Relaxed structures from a DFT study of SiHMe3 adsorbed on bare MgO(100)

They can include metastable forms and reference structures, such as a clean host or a free molecule. Learned potentials proposed many of the starting structures, and made any amorphous part.

A slab (C3H10Mg48O48Si), relaxed in r2SCAN+rVV10 with the first 32 atoms held:
110
Lattice="11.8655 0 0 0 11.8655 0 0 0 25" pbc="T T F"
O 1.464 1.476 5
O 4.431 1.476 5
O 7.397 1.476 5
O 10.364 1.476 5
Mg 2.948 2.96 5.04
Mg 5.915 2.96 5.04
Mg 8.881 2.96 5.04
Mg 11.847 2.96 5.04
O 1.464 4.442 5
O 4.431 4.442 5
O 7.397 4.442 5
O 10.364 4.442 5
Mg 2.948 5.926 5.04
Mg 5.915 5.926 5.04
Mg 8.881 5.926 5.04
Mg 11.847 5.926 5.04
O 1.464 7.408 5
O 4.431 7.408 5
O 7.397 7.408 5
O 10.364 7.408 5
Mg 2.948 8.892 5.04
Mg 5.915 8.892 5.04
Mg 8.881 8.892 5.04
Mg 11.847 8.892 5.04
O 1.464 10.375 5
O 4.431 10.375 5
O 7.397 10.375 5
O 10.364 10.375 5
Mg 2.948 11.859 5.04
Mg 5.915 11.859 5.04
Mg 8.881 11.859 5.04
Mg 11.847 11.859 5.04
Mg 1.463 1.474 7.123
Mg 4.431 1.476 7.12
Mg 7.397 1.475 7.119
Mg 10.367 1.473 7.124
O 2.949 2.961 7.119
O 5.915 2.959 7.121
O 8.88 2.961 7.118
O 11.847 2.961 7.121
Mg 1.465 4.442 7.12
Mg 4.431 4.443 7.119
Mg 7.397 4.443 7.118
Mg 10.365 4.442 7.119
O 2.948 5.926 7.121
O 5.914 5.926 7.121
O 8.88 5.925 7.121
O 11.847 5.925 7.121
Mg 1.464 7.41 7.12
Mg 4.431 7.409 7.12
Mg 7.397 7.409 7.12
Mg 10.364 7.409 7.12
O 2.949 8.891 7.12
O 5.914 8.892 7.121
O 8.879 8.89 7.119
O 11.847 8.89 7.12
Mg 1.462 10.377 7.123
Mg 4.43 10.375 7.12
Mg 7.398 10.375 7.12
Mg 10.366 10.377 7.123
O 2.949 11.859 7.12
O 5.915 11.859 7.121
O 8.879 11.858 7.121
O 11.847 11.858 7.126
O 1.472 1.482 9.236
O 4.433 1.476 9.242
O 7.398 1.478 9.244
O 10.358 1.482 9.237
Mg 2.949 2.959 9.196
Mg 5.914 2.959 9.199
Mg 8.879 2.961 9.186
Mg 11.852 2.958 9.202
O 1.466 4.444 9.243
O 4.432 4.443 9.242
O 7.397 4.443 9.241
O 10.362 4.442 9.244
Mg 2.948 5.926 9.2
Mg 5.914 5.926 9.2
Mg 8.88 5.926 9.2
Mg 11.848 5.926 9.201
O 1.464 7.408 9.242
O 4.431 7.409 9.242
O 7.397 7.408 9.242
O 10.364 7.407 9.243
Mg 2.947 8.893 9.199
Mg 5.914 8.892 9.2
Mg 8.881 8.891 9.196
Mg 11.847 8.894 9.2
O 1.469 10.371 9.236
O 4.432 10.375 9.242
O 7.396 10.374 9.242
O 10.357 10.368 9.236
Mg 2.946 11.858 9.2
Mg 5.914 11.858 9.201
Mg 8.882 11.853 9.201
Mg 11.848 11.857 9.236
H 11.813 0.024 11.42
H 8.755 1.006 11.607
H 10.848 3.092 11.607
H 0.645 2.762 12.129
H 9.072 11.212 12.149
C 9.25 0.402 12.373
C 11.457 2.593 12.367
Si 11.082 0.764 12.493
H 8.752 0.621 13.322
H 11.254 3.094 13.317
C 11.757 0.088 14.101
H 0.968 0.256 14.179
H 11.582 10.879 14.182
H 11.281 0.57 14.958

A slab (C3H10Mg48O48Si), relaxed in r2SCAN+rVV10 with the first 32 atoms held:
110
Lattice="11.8655 0 0 0 11.8655 0 0 0 25" pbc="T T F"
O 1.464 1.476 5
O 4.431 1.476 5
O 7.397 1.476 5
O 10.364 1.476 5
Mg 2.948 2.96 5.04
Mg 5.915 2.96 5.04
Mg 8.881 2.96 5.04
Mg 11.847 2.96 5.04
O 1.464 4.442 5
O 4.431 4.442 5
O 7.397 4.442 5
O 10.364 4.442 5
Mg 2.948 5.926 5.04
Mg 5.915 5.926 5.04
Mg 8.881 5.926 5.04
Mg 11.847 5.926 5.04
O 1.464 7.408 5
O 4.431 7.408 5
O 7.397 7.408 5
O 10.364 7.408 5
Mg 2.948 8.892 5.04
Mg 5.915 8.892 5.04
Mg 8.881 8.892 5.04
Mg 11.847 8.892 5.04
O 1.464 10.375 5
O 4.431 10.375 5
O 7.397 10.375 5
O 10.364 10.375 5
Mg 2.948 11.859 5.04
Mg 5.915 11.859 5.04
Mg 8.881 11.859 5.04
Mg 11.847 11.859 5.04
Mg 1.463 1.476 7.12
Mg 4.432 1.477 7.118
Mg 7.398 1.476 7.12
Mg 10.365 1.475 7.122
O 2.948 2.96 7.12
O 5.914 2.959 7.121
O 8.881 2.959 7.121
O 11.847 2.96 7.121
Mg 1.464 4.443 7.121
Mg 4.431 4.443 7.12
Mg 7.397 4.443 7.121
Mg 10.364 4.442 7.121
O 2.947 5.926 7.121
O 5.914 5.926 7.121
O 8.88 5.925 7.121
O 11.847 5.925 7.121
Mg 1.466 7.409 7.12
Mg 4.43 7.41 7.122
Mg 7.397 7.409 7.121
Mg 10.363 7.408 7.119
O 2.949 8.891 7.122
O 5.915 8.892 7.121
O 8.88 8.892 7.12
O 11.845 8.89 7.118
Mg 1.464 10.375 7.121
Mg 4.431 10.374 7.12
Mg 7.398 10.375 7.121
Mg 10.364 10.377 7.12
O 2.95 11.86 7.117
O 5.915 11.859 7.121
O 8.88 11.858 7.121
O 11.846 11.86 7.122
O 1.469 1.478 9.242
O 4.431 1.476 9.242
O 7.397 1.476 9.242
O 10.363 1.477 9.241
Mg 2.949 2.961 9.2
Mg 5.915 2.96 9.201
Mg 8.881 2.959 9.201
Mg 11.846 2.959 9.201
O 1.465 4.443 9.242
O 4.431 4.443 9.242
O 7.397 4.443 9.241
O 10.364 4.443 9.242
Mg 2.948 5.926 9.203
Mg 5.914 5.926 9.201
Mg 8.88 5.925 9.201
Mg 11.846 5.925 9.201
O 1.462 7.408 9.244
O 4.431 7.409 9.241
O 7.397 7.409 9.241
O 10.364 7.409 9.24
Mg 2.946 8.892 9.214
Mg 5.914 8.891 9.201
Mg 8.88 8.891 9.201
Mg 11.847 8.892 9.19
O 1.465 10.376 9.223
O 4.432 10.379 9.243
O 7.397 10.375 9.242
O 10.363 10.372 9.243
Mg 2.948 11.859 9.185
Mg 5.915 11.859 9.2
Mg 8.881 11.859 9.202
Mg 11.846 11.857 9.215
H 0.947 0.387 11.544
H 3.298 9.914 11.581
H 1.984 8.72 11.742
H 11.625 10.928 11.699
C 2.639 9.402 12.292
C 0.424 11.598 12.252
H 11.666 0.37 12.884
H 3.272 8.798 12.948
H 3.398 0.542 13.342
Si 1.66 10.648 13.293
C 2.838 11.854 14.101
H 0.909 9.908 14.349
H 2.305 0.718 14.716
H 3.561 11.344 14.74

A slab (C3H10Mg48O48Si), relaxed in r2SCAN+rVV10 with the first 32 atoms held:
110
Lattice="11.8655 0 0 0 11.8655 0 0 0 25" pbc="T T F"
O 1.464 1.476 5
O 4.431 1.476 5
O 7.397 1.476 5
O 10.364 1.476 5
Mg 2.948 2.96 5.04
Mg 5.915 2.96 5.04
Mg 8.881 2.96 5.04
Mg 11.847 2.96 5.04
O 1.464 4.442 5
O 4.431 4.442 5
O 7.397 4.442 5
O 10.364 4.442 5
Mg 2.948 5.926 5.04
Mg 5.915 5.926 5.04
Mg 8.881 5.926 5.04
Mg 11.847 5.926 5.04
O 1.464 7.408 5
O 4.431 7.408 5
O 7.397 7.408 5
O 10.364 7.408 5
Mg 2.948 8.892 5.04
Mg 5.915 8.892 5.04
Mg 8.881 8.892 5.04
Mg 11.847 8.892 5.04
O 1.464 10.375 5
O 4.431 10.375 5
O 7.397 10.375 5
O 10.364 10.375 5
Mg 2.948 11.859 5.04
Mg 5.915 11.859 5.04
Mg 8.881 11.859 5.04
Mg 11.847 11.859 5.04
O 2.933 0.01 7.149
Mg 1.463 1.475 7.08
Mg 4.429 1.477 7.135
Mg 7.399 1.475 7.112
Mg 10.368 1.471 7.136
O 11.864 2.944 7.149
O 5.913 2.959 7.114
O 8.88 2.964 7.111
Mg 1.465 4.441 7.135
Mg 4.432 4.443 7.121
Mg 7.396 4.446 7.115
Mg 10.357 4.449 7.115
O 2.948 5.924 7.114
O 5.916 5.927 7.113
O 8.878 5.928 7.114
O 11.843 5.925 7.113
Mg 1.464 7.41 7.112
Mg 4.434 7.407 7.115
Mg 7.397 7.409 7.115
Mg 10.361 7.411 7.117
O 2.953 8.891 7.111
O 5.917 8.889 7.114
O 8.878 8.889 7.113
O 11.845 8.892 7.114
Mg 1.46 10.379 7.136
Mg 4.438 10.368 7.115
Mg 7.4 10.372 7.116
Mg 10.364 10.376 7.124
O 5.914 11.854 7.113
O 8.881 11.857 7.114
O 0.001 0.012 7.158
O 2.93 2.942 7.155
O 4.444 1.46 9.22
O 7.397 1.476 9.23
O 10.35 1.493 9.206
Mg 5.926 2.958 9.192
Mg 8.865 2.961 9.19
Mg 11.772 3.031 9.237
O 7.396 4.442 9.231
O 1.448 4.455 9.22
O 4.449 4.46 9.219
O 10.343 4.463 9.228
Mg 2.946 5.938 9.192
Mg 5.916 5.927 9.197
Mg 8.875 5.931 9.198
Mg 11.844 5.942 9.193
O 1.465 7.409 9.23
O 4.431 7.407 9.231
O 7.397 7.408 9.235
O 10.364 7.408 9.232
Mg 2.95 8.876 9.19
Mg 5.919 8.887 9.198
Mg 8.877 8.889 9.197
Mg 11.848 8.885 9.197
O 10.338 10.349 9.22
O 1.482 10.361 9.206
O 4.452 10.354 9.228
O 7.397 10.375 9.232
Mg 3.019 11.783 9.238
Mg 5.931 11.855 9.193
Mg 8.873 11.86 9.197
Mg 3.011 3.023 9.291
Mg 11.774 11.784 9.332
O 1.505 1.517 9.529
H 0.266 0.27 11.158
Si 1.435 1.447 11.268
H 3.848 2.611 11.476
H 2.575 3.868 11.477
H 10.927 2.299 11.602
H 2.305 10.944 11.604
C 2.801 2.824 11.724
C 2.515 0.063 12.03
H 3.593 0.256 12.045
C 0.043 2.513 12.034
H 0.227 3.592 12.06
H 2.769 2.79 12.819
H 11.84 2.185 13.078
H 2.198 11.863 13.078
